Relaxed structures: C2/m Ni3Sn4(100) on P63mc BeO(10-10)

4 cells of Ni3Sn4(100) on 7 of BeO(10-10), with [001] along [1-21-3]; the film is strained by +0.1% and −2.3% in the plane and +1.1% along its normal. The learned potential PET-MAD placed the film on the substrate, for up to three pairs of terminations. DFT then relaxed up to 6 Å on each side of the interface, with the rest of the substrate held and the rest of the film rigid, and the same atoms of each slab alone.

The strained slab of C2/m Ni3Sn4(100) alone (24 Ni and 32 Sn atoms), relaxed in r2SCAN+rVV10:
56
Lattice="2.6887 4.3662 0 -13.4435 8.7324 0 0 0 25.6" pbc="T T F"
Sn -11.19 8.218 7.205
Sn -8.145 6.351 7.447
Ni -1.802 1.969 7.862
Sn -3.452 3.762 8.142
Sn 0.671 1.819 8.163
Ni -5.999 6.142 8.733
Ni 2.056 4.06 8.88
Ni -7.529 10.973 8.868
Sn -0.446 4.518 8.987
Sn -10.009 10.648 9.209
Sn -3.539 6.627 9.325
Sn -6.749 8.554 9.33
Ni -11.5 8.645 9.941
Ni -1.333 2.137 10.146
Ni -4.843 4.353 10.139
Ni -8.083 6.477 10.11
Ni -2.329 4.484 10.712
Ni 1.163 2.312 10.758
Ni -9.016 8.805 10.779
Ni -5.653 6.696 10.997
Sn 2.425 4.484 11.327
Sn -0.999 6.651 11.267
Sn -4.373 8.875 11.325
Sn -7.686 11.036 11.373
Sn -0.754 3.165 12.435
Sn -10.85 9.7 12.438
Sn -4.113 5.312 12.508
Sn -7.517 7.541 12.53
Ni 1.65 3.215 13.352
Ni -1.711 5.398 13.352
Ni -5.072 7.581 13.352
Ni -8.433 9.764 13.352
Sn 0.695 5.444 14.243
Sn -2.666 7.627 14.243
Sn -6.027 9.81 14.243
Sn -9.388 11.993 14.243
Sn 0.907 1.96 15.407
Sn -2.454 4.144 15.407
Sn -5.815 6.327 15.407
Sn -9.176 8.51 15.407
Ni 2.218 4.125 15.873
Ni -1.143 6.308 15.873
Ni -4.504 8.491 15.873
Ni -7.865 10.675 15.873
Ni -1.359 2.117 16.614
Ni -4.72 4.3 16.614
Ni -8.081 6.483 16.614
Ni -11.442 8.666 16.614
Sn -0.055 4.262 17.404
Sn -3.416 6.445 17.404
Sn -6.776 8.629 17.404
Sn -10.137 10.812 17.404
Sn 0.106 0.674 18.352
Sn -3.255 2.857 18.352
Sn -6.616 5.04 18.352
Sn -9.977 7.224 18.352

The interface (98 Be, 24 Ni, 98 O and 32 Sn atoms), relaxed in r2SCAN+rVV10:
252
Lattice="2.6887 4.3662 0 -13.4435 8.7324 0 0 0 40.96" pbc="T T F"
O -2.69 2.743 6.666
O -0.001 2.743 6.666
O -10.756 7.109 6.666
O -8.067 7.109 6.666
O -5.379 7.109 6.666
O -2.69 7.109 6.666
O -10.756 11.476 6.666
Be -5.379 4.226 6.888
Be -2.69 4.226 6.888
Be -0.002 4.226 6.888
Be -10.756 8.592 6.888
Be -8.068 8.592 6.888
Be -5.379 8.592 6.888
Be -10.756 12.959 6.888
Be -1.345 2.197 7.3
Be 1.344 2.197 7.3
Be -9.411 6.563 7.3
Be -6.723 6.563 7.3
Be -4.034 6.563 7.3
Be -1.345 6.563 7.3
Be -9.411 10.929 7.3
O -6.724 4.905 7.366
O -4.035 4.905 7.366
O -1.346 4.905 7.366
O 1.342 4.905 7.366
O -12.101 9.271 7.366
O -9.412 9.271 7.366
O -6.724 9.271 7.366
O -4.034 2.722 8.958
O -1.345 2.722 8.958
O 1.343 2.722 8.958
Be -4.033 4.351 8.989
Be -1.344 4.351 8.989
Be 1.344 4.351 8.989
O -9.412 7.088 8.958
O -6.723 7.088 8.958
O -4.034 7.088 8.958
Be -12.099 8.717 8.989
Be -9.41 8.717 8.989
Be -6.722 8.717 8.989
Be -4.033 8.717 8.989
O -9.412 11.454 8.958
O 0 0.537 9.717
Be -2.689 2.193 9.71
Be -0.001 2.193 9.71
O -5.377 4.903 9.717
O -2.689 4.903 9.717
O 0 4.903 9.717
Be -8.066 6.559 9.71
Be -5.378 6.559 9.71
Be -2.689 6.559 9.71
O -10.755 9.27 9.717
O -8.066 9.27 9.717
O -5.377 9.27 9.717
Be -10.755 10.925 9.71
Be -8.066 10.925 9.71
Be 0 0 11.271
O -2.689 2.716 11.271
O 0 2.716 11.271
Be -5.377 4.366 11.271
Be -2.689 4.366 11.271
Be 0 4.366 11.271
O -10.755 7.082 11.271
O -8.066 7.082 11.271
O -5.377 7.082 11.271
O -2.689 7.082 11.271
Be -10.755 8.732 11.271
Be -8.066 8.732 11.271
Be -5.377 8.732 11.271
O -10.755 11.448 11.271
Be -1.344 2.183 12.047
Be 1.344 2.183 12.047
O -6.722 4.899 12.047
O -4.033 4.899 12.047
O -1.344 4.899 12.047
O 1.344 4.899 12.047
Be -9.41 6.549 12.047
Be -6.722 6.549 12.047
Be -4.033 6.549 12.047
Be -1.344 6.549 12.047
O -12.099 9.265 12.047
O -9.41 9.265 12.047
O -6.722 9.265 12.047
Be -9.41 10.915 12.047
O -4.033 2.716 13.6
O -1.344 2.716 13.6
O 1.344 2.716 13.6
Be -6.722 4.366 13.6
Be -4.033 4.366 13.6
Be -1.344 4.366 13.6
Be 1.344 4.366 13.6
O -9.41 7.082 13.6
O -6.722 7.082 13.6
O -4.033 7.082 13.6
Be -12.099 8.732 13.6
Be -9.41 8.732 13.6
Be -6.722 8.732 13.6
O -9.41 11.448 13.6
O 0 0.533 14.376
Be -2.689 2.183 14.376
Be 0 2.183 14.376
O -5.377 4.899 14.376
O -2.689 4.899 14.376
O 0 4.899 14.376
Be -8.066 6.549 14.376
Be -5.377 6.549 14.376
Be -2.689 6.549 14.376
O -10.755 9.265 14.376
O -8.066 9.265 14.376
O -5.377 9.265 14.376
Be -10.755 10.915 14.376
Be -8.066 10.915 14.376
Be 0 0 15.928
O -2.689 2.716 15.928
O 0 2.716 15.928
Be -5.377 4.366 15.928
Be -2.689 4.366 15.928
Be 0 4.366 15.928
O -10.755 7.082 15.928
O -8.066 7.082 15.928
O -5.377 7.082 15.928
O -2.689 7.082 15.928
Be -10.755 8.732 15.928
Be -8.066 8.732 15.928
Be -5.377 8.732 15.928
O -10.755 11.448 15.928
Be -1.344 2.183 16.704
Be 1.344 2.183 16.704
O -6.722 4.899 16.704
O -4.033 4.899 16.704
O -1.344 4.899 16.704
O 1.344 4.899 16.704
Be -9.41 6.549 16.704
Be -6.722 6.549 16.704
Be -4.033 6.549 16.704
Be -1.344 6.549 16.704
O -12.099 9.265 16.704
O -9.41 9.265 16.704
O -6.722 9.265 16.704
Be -9.41 10.915 16.704
O -4.036 2.713 18.264
O -1.342 2.713 18.268
O 1.345 2.714 18.268
Be -4.034 4.37 18.269
Be -1.343 4.373 18.272
Be 1.342 4.373 18.264
O -9.407 7.079 18.262
O -6.722 7.08 18.268
O -4.037 7.077 18.266
Be -12.095 8.739 18.265
Be -9.409 8.739 18.266
Be -6.727 8.739 18.265
Be -4.035 8.732 18.264
O -9.414 11.449 18.263
O -0.005 0.532 19.029
Be -2.696 2.167 19.015
Be 0.003 2.171 19.006
O -5.392 4.895 19.035
O -2.69 4.894 19.015
O 0.013 4.895 19.036
Be -8.067 6.537 19.009
Be -5.38 6.526 19.003
Be -2.684 6.525 19.013
O -10.753 9.269 19.018
O -8.066 9.26 19.022
O -5.375 9.264 19.03
Be -10.754 10.897 19.008
Be -8.067 10.893 18.995
O -2.689 2.704 20.608
O 0.015 2.722 20.633
O -10.757 7.078 20.58
O -8.063 7.081 20.633
O -5.385 7.084 20.628
O -2.704 7.082 20.612
Be -13.421 8.74 20.64
Be -5.403 8.741 20.641
O -10.756 11.453 20.643
Be -5.366 4.359 20.676
Be -2.69 4.367 20.671
Be -0.011 4.379 20.68
Be -10.753 8.739 20.661
Be -8.069 8.742 20.689
Be -4.034 6.415 21.139
Be -1.345 2.108 21.15
Be -9.421 6.438 21.163
Be -6.722 6.457 21.184
Be -12.093 10.786 21.183
Be -9.402 10.79 21.174
O -4.039 4.927 21.298
O -1.345 4.901 21.288
Be -1.357 6.431 21.26
O -12.1 9.284 21.295
O -9.415 9.286 21.306
O -6.718 9.299 21.305
O -6.745 4.921 21.365
O 1.369 4.947 21.369
Sn -0.705 0.514 23.758
Sn -4.029 2.756 23.775
Sn -7.289 4.872 23.76
Sn -10.741 7.118 23.816
Ni 0.639 2.657 24.41
Ni -6.02 7.042 24.408
Ni -9.428 9.252 24.379
Ni -2.718 4.862 24.484
Ni -1.789 2.503 25.122
Ni -8.479 6.869 25.09
Ni -5.15 4.704 25.197
Ni -11.901 9.063 25.161
Sn -7.149 9.066 25.432
Sn -0.446 4.705 25.479
Sn -3.774 6.878 25.521
Sn -10.536 11.235 25.479
Sn 0.031 1.648 26.812
Sn -3.317 3.796 26.795
Sn -6.681 6.026 26.811
Sn -10.026 8.19 26.751
Ni -2.384 1.55 27.606
Ni -5.751 3.755 27.62
Ni -9.105 5.935 27.574
Ni -12.466 8.116 27.589
Sn 1.244 3.679 28.464
Sn -2.115 5.863 28.462
Sn -5.481 8.058 28.464
Sn -8.829 10.235 28.451
Sn -1.617 2.859 29.628
Sn -4.978 5.043 29.628
Sn -8.339 7.226 29.628
Sn -11.7 9.409 29.628
Ni -0.262 5.032 30.146
Ni -3.623 7.215 30.146
Ni -6.984 9.398 30.146
Ni -10.344 11.581 30.146
Ni 0.645 2.71 30.938
Ni -2.716 4.893 30.938
Ni -6.076 7.076 30.938
Ni -9.437 9.259 30.938
Sn -0.689 0.512 31.492
Sn -4.05 2.695 31.492
Sn -7.411 4.878 31.492
Sn -10.772 7.061 31.492
Sn -0.822 4.133 32.703
Sn -4.183 6.317 32.703
Sn -7.543 8.5 32.703
Sn -10.904 10.683 32.703
Ni 0.072 1.821 33.392
Ni -3.289 4.005 33.392
Ni -6.65 6.188 33.392
Ni -10.01 8.371 33.392
Sn -2.264 1.909 34.348
Sn -5.625 4.092 34.348
Sn -8.986 6.275 34.348
Sn -12.347 8.458 34.348

The strained slab of C2/m Ni3Sn4(100) alone (24 Ni and 32 Sn atoms), relaxed in r2SCAN+rVV10:
56
Lattice="2.6887 4.3662 0 -13.4435 8.7324 0 0 0 24" pbc="T T F"
Sn -0.644 0.526 6.755
Sn -4.005 2.709 6.755
Sn -7.366 4.892 6.756
Sn -10.727 7.075 6.755
Ni 0.657 2.658 7.431
Ni -2.704 4.841 7.431
Ni -6.065 7.024 7.431
Ni -9.426 9.207 7.431
Ni -1.792 2.495 8.14
Ni -5.153 4.678 8.14
Ni -8.513 6.861 8.14
Ni -11.874 9.044 8.14
Sn -0.433 4.682 8.471
Sn -3.793 6.865 8.471
Sn -7.154 9.048 8.471
Sn -10.515 11.231 8.471
Sn 0.034 1.613 9.788
Sn -3.327 3.796 9.788
Sn -6.688 5.979 9.788
Sn -10.049 8.162 9.787
Ni 0.295 5.905 10.597
Ni -3.065 8.088 10.597
Ni -6.426 10.271 10.597
Ni -9.787 12.455 10.597
Sn 1.236 3.656 11.457
Sn -2.125 5.839 11.457
Sn -5.486 8.022 11.457
Sn -8.847 10.205 11.457
Sn -1.629 2.829 12.628
Sn -4.99 5.013 12.628
Sn -8.351 7.196 12.628
Sn -11.712 9.379 12.628
Ni -0.274 5.002 13.145
Ni -3.635 7.185 13.145
Ni -6.996 9.368 13.145
Ni -10.356 11.551 13.145
Ni 0.633 2.68 13.938
Ni -2.727 4.863 13.938
Ni -6.088 7.046 13.938
Ni -9.449 9.229 13.938
Sn -0.701 0.482 14.492
Sn -4.062 2.665 14.492
Sn -7.423 4.848 14.492
Sn -10.784 7.031 14.492
Sn -0.834 4.103 15.703
Sn -4.194 6.287 15.703
Sn -7.555 8.47 15.703
Sn -10.916 10.653 15.703
Ni 0.06 1.791 16.392
Ni -3.301 3.975 16.392
Ni -6.662 6.158 16.392
Ni -10.022 8.341 16.392
Sn -2.276 1.878 17.347
Sn -5.637 4.061 17.347
Sn -8.998 6.245 17.347
Sn -12.358 8.428 17.347

The interface (98 Be, 24 Ni, 98 O and 32 Sn atoms), relaxed in r2SCAN+rVV10:
252
Lattice="2.6887 4.3662 0 -13.4435 8.7324 0 0 0 40.96" pbc="T T F"
O -2.69 2.743 6.652
O -0.001 2.743 6.652
O -10.756 7.109 6.652
O -8.067 7.109 6.652
O -5.379 7.109 6.652
O -2.69 7.109 6.652
O -10.756 11.476 6.652
Be -5.379 4.226 6.875
Be -2.69 4.226 6.875
Be -0.002 4.226 6.875
Be -10.756 8.592 6.875
Be -8.068 8.592 6.875
Be -5.379 8.592 6.875
Be -10.756 12.959 6.875
Be -1.345 2.197 7.286
Be 1.344 2.197 7.286
Be -9.411 6.563 7.286
Be -6.723 6.563 7.286
Be -4.034 6.563 7.286
Be -1.345 6.563 7.286
Be -9.411 10.929 7.286
O -6.724 4.905 7.352
O -4.035 4.905 7.352
O -1.346 4.905 7.352
O 1.342 4.905 7.352
O -12.101 9.271 7.352
O -9.412 9.271 7.352
O -6.724 9.271 7.352
O -4.034 2.722 8.944
O -1.345 2.722 8.944
O 1.343 2.722 8.944
O -9.412 7.088 8.944
O -6.723 7.088 8.944
O -4.034 7.088 8.944
O -9.412 11.454 8.944
Be -4.033 4.351 8.975
Be -1.344 4.351 8.975
Be 1.344 4.351 8.975
Be -12.099 8.717 8.975
Be -9.41 8.717 8.975
Be -6.722 8.717 8.975
Be -4.033 8.717 8.975
O 0 0.537 9.703
Be -2.689 2.193 9.696
Be -0.001 2.193 9.696
O -5.377 4.903 9.703
O -2.689 4.903 9.703
O 0 4.903 9.703
Be -8.066 6.559 9.696
Be -5.378 6.559 9.696
Be -2.689 6.559 9.696
O -10.755 9.27 9.703
O -8.066 9.27 9.703
O -5.377 9.27 9.703
Be -10.755 10.925 9.696
Be -8.066 10.925 9.696
Be 0 0 11.257
O -2.689 2.716 11.257
O 0 2.716 11.257
Be -5.377 4.366 11.257
Be -2.689 4.366 11.257
Be 0 4.366 11.257
O -10.755 7.082 11.257
O -8.066 7.082 11.257
O -5.377 7.082 11.257
O -2.689 7.082 11.257
Be -10.755 8.732 11.257
Be -8.066 8.732 11.257
Be -5.377 8.732 11.257
O -10.755 11.448 11.257
Be -1.344 2.183 12.034
Be 1.344 2.183 12.034
O -6.722 4.899 12.034
O -4.033 4.899 12.034
O -1.344 4.899 12.034
O 1.344 4.899 12.034
Be -9.41 6.549 12.034
Be -6.722 6.549 12.034
Be -4.033 6.549 12.034
Be -1.344 6.549 12.034
O -12.099 9.265 12.034
O -9.41 9.265 12.034
O -6.722 9.265 12.034
Be -9.41 10.915 12.034
O -4.033 2.716 13.586
O -1.344 2.716 13.586
O 1.344 2.716 13.586
Be -6.722 4.366 13.586
Be -4.033 4.366 13.586
Be -1.344 4.366 13.586
Be 1.344 4.366 13.586
O -9.41 7.082 13.586
O -6.722 7.082 13.586
O -4.033 7.082 13.586
Be -12.099 8.732 13.586
Be -9.41 8.732 13.586
Be -6.722 8.732 13.586
O -9.41 11.448 13.586
O 0 0.533 14.362
Be -2.689 2.183 14.362
Be 0 2.183 14.362
O -5.377 4.899 14.362
O -2.689 4.899 14.362
O 0 4.899 14.362
Be -8.066 6.549 14.362
Be -5.377 6.549 14.362
Be -2.689 6.549 14.362
O -10.755 9.265 14.362
O -8.066 9.265 14.362
O -5.377 9.265 14.362
Be -10.755 10.915 14.362
Be -8.066 10.915 14.362
Be 0 0 15.914
O -2.689 2.716 15.914
O 0 2.716 15.914
Be -5.377 4.366 15.914
Be -2.689 4.366 15.914
Be 0 4.366 15.914
O -10.755 7.082 15.914
O -8.066 7.082 15.914
O -5.377 7.082 15.914
O -2.689 7.082 15.914
Be -10.755 8.732 15.914
Be -8.066 8.732 15.914
Be -5.377 8.732 15.914
O -10.755 11.448 15.914
Be -1.344 2.183 16.691
Be 1.344 2.183 16.691
O -6.722 4.899 16.691
O -4.033 4.899 16.691
O -1.344 4.899 16.691
O 1.344 4.899 16.691
Be -9.41 6.549 16.691
Be -6.722 6.549 16.691
Be -4.033 6.549 16.691
Be -1.344 6.549 16.691
O -12.099 9.265 16.691
O -9.41 9.265 16.691
O -6.722 9.265 16.691
Be -9.41 10.915 16.691
O -1.346 2.721 18.247
O 1.341 2.722 18.245
O -9.407 7.09 18.248
O -6.724 7.09 18.241
O -4.034 7.085 18.243
O -4.032 2.72 18.253
Be -6.723 4.378 18.252
Be -4.039 4.378 18.252
Be -1.342 4.375 18.252
Be 1.346 4.378 18.26
Be -12.101 8.748 18.261
Be -9.411 8.746 18.252
Be -6.717 8.744 18.252
O -9.407 11.454 18.25
O -0.002 0.541 19.004
Be -2.682 2.17 18.98
Be 0.005 2.172 19
O -5.379 4.901 18.997
O -2.683 4.907 19.01
O -0.01 4.908 19.024
Be -8.056 6.537 18.987
Be -5.384 6.535 18.985
Be -2.698 6.544 18.98
O -10.743 9.274 19.018
O -8.069 9.279 19.013
O -5.379 9.276 19
Be -10.766 10.912 18.991
Be -8.06 10.913 18.975
O -2.685 2.73 20.608
O -0.007 2.728 20.591
Be -2.712 4.387 20.617
O -10.739 7.102 20.61
O -8.059 7.101 20.601
O -5.384 7.089 20.563
O -2.702 7.087 20.606
Be -8.034 8.749 20.629
Be -5.371 8.75 20.647
O -10.756 11.451 20.581
Be -0.002 0.017 20.659
Be -5.394 4.386 20.651
Be 0.014 4.372 20.669
Be -10.768 8.76 20.654
Be -1.332 2.067 21.147
Be -9.39 6.432 21.111
Be -4.059 6.431 21.144
Be -1.35 6.464 21.09
Be -9.412 10.84 21.086
Be -6.716 6.44 21.19
Be -12.102 10.811 21.244
O -6.728 4.929 21.279
O -4.037 4.921 21.262
O 1.338 4.939 21.296
O -12.099 9.279 21.27
O -9.381 9.324 21.342
O -6.718 9.308 21.288
O -1.367 4.955 21.35
Sn 1.274 2.705 23.789
Sn -1.97 4.781 23.759
Sn -5.472 7.1 23.825
Sn -8.9 9.172 23.751
Ni -4.375 4.922 24.592
Ni -7.844 7.085 24.611
Ni -1.077 2.682 24.677
Ni -11.213 9.234 24.697
Sn -10.298 6.921 25.349
Sn -0.223 0.381 25.406
Sn -3.545 2.59 25.356
Sn -6.892 4.794 25.359
Sn -0.33 3.973 26.623
Sn -3.73 6.192 26.593
Sn -7.031 8.326 26.583
Sn -10.468 10.538 26.618
Ni -5.047 3.973 27.029
Ni -8.407 6.152 27.044
Ni -1.695 1.79 27.08
Ni -11.784 8.309 27.08
Ni -1.462 6.012 27.891
Ni -4.79 8.218 27.931
Ni -8.177 10.355 27.88
Ni 1.913 3.839 27.951
Sn 0.568 1.628 28.435
Sn -2.805 3.817 28.419
Sn -6.146 6.005 28.423
Sn -9.51 8.165 28.41
Sn 0.408 5.193 29.6
Sn -2.953 7.376 29.6
Sn -6.314 9.559 29.6
Sn -9.674 11.742 29.6
Ni 1.347 2.942 30.428
Ni -2.013 5.125 30.428
Ni -5.374 7.308 30.428
Ni -8.735 9.491 30.428
Sn -1.069 2.884 31.287
Sn -4.43 5.067 31.287
Sn -7.791 7.25 31.287
Sn -11.152 9.433 31.287
Sn 2.052 4.13 32.591
Sn -1.309 6.313 32.591
Sn -4.67 8.496 32.591
Sn -8.03 10.679 32.591
Ni 0.734 1.964 32.905
Ni -2.627 4.147 32.905
Ni -5.987 6.33 32.905
Ni -9.348 8.513 32.905
Ni -1.713 1.809 33.606
Ni -5.074 3.993 33.606
Ni -8.435 6.176 33.606
Ni -11.796 8.359 33.606
Sn -0.418 3.939 34.395
Sn -3.779 6.122 34.395
Sn -7.14 8.305 34.395
Sn -10.501 10.488 34.395

The strained slab of C2/m Ni3Sn4(100) alone (24 Ni and 32 Sn atoms), relaxed in r2SCAN+rVV10:
56
Lattice="2.6887 4.3662 0 -13.4435 8.7324 0 0 0 24" pbc="T T F"
Sn 1.215 2.677 6.654
Sn -2.146 4.86 6.654
Sn -5.507 7.043 6.654
Sn -8.868 9.226 6.654
Ni -1.119 2.758 7.601
Ni -4.479 4.941 7.601
Ni -7.84 7.124 7.601
Ni -11.201 9.308 7.601
Sn -0.244 0.412 8.313
Sn -3.605 2.595 8.313
Sn -6.966 4.778 8.313
Sn -10.327 6.961 8.313
Sn -0.361 4.048 9.535
Sn -3.722 6.232 9.535
Sn -7.083 8.415 9.535
Sn -10.443 10.598 9.535
Ni -1.704 1.844 10.015
Ni -5.065 4.027 10.015
Ni -8.426 6.21 10.015
Ni -11.787 8.393 10.015
Ni 1.905 3.9 10.886
Ni -1.456 6.083 10.885
Ni -4.817 8.266 10.886
Ni -8.178 10.449 10.886
Sn 0.56 1.697 11.359
Sn -2.801 3.88 11.359
Sn -6.162 6.064 11.359
Sn -9.523 8.247 11.359
Sn 0.396 5.251 12.553
Sn -2.965 7.434 12.553
Sn -6.326 9.617 12.553
Sn -9.687 11.8 12.553
Ni 1.335 2.999 13.382
Ni -2.026 5.183 13.382
Ni -5.386 7.366 13.382
Ni -8.747 9.549 13.382
Sn -1.082 2.941 14.241
Sn -4.442 5.125 14.241
Sn -7.803 7.308 14.241
Sn -11.164 9.491 14.241
Sn 2.04 4.188 15.544
Sn -1.321 6.371 15.544
Sn -4.682 8.554 15.544
Sn -8.043 10.737 15.544
Ni 0.722 2.022 15.859
Ni -2.639 4.205 15.859
Ni -6 6.388 15.859
Ni -9.361 8.571 15.859
Ni -1.725 1.867 16.559
Ni -5.086 4.051 16.559
Ni -8.447 6.234 16.559
Ni -11.808 8.417 16.559
Sn -0.431 3.997 17.348
Sn -3.791 6.18 17.348
Sn -7.152 8.363 17.348
Sn -10.513 10.546 17.348
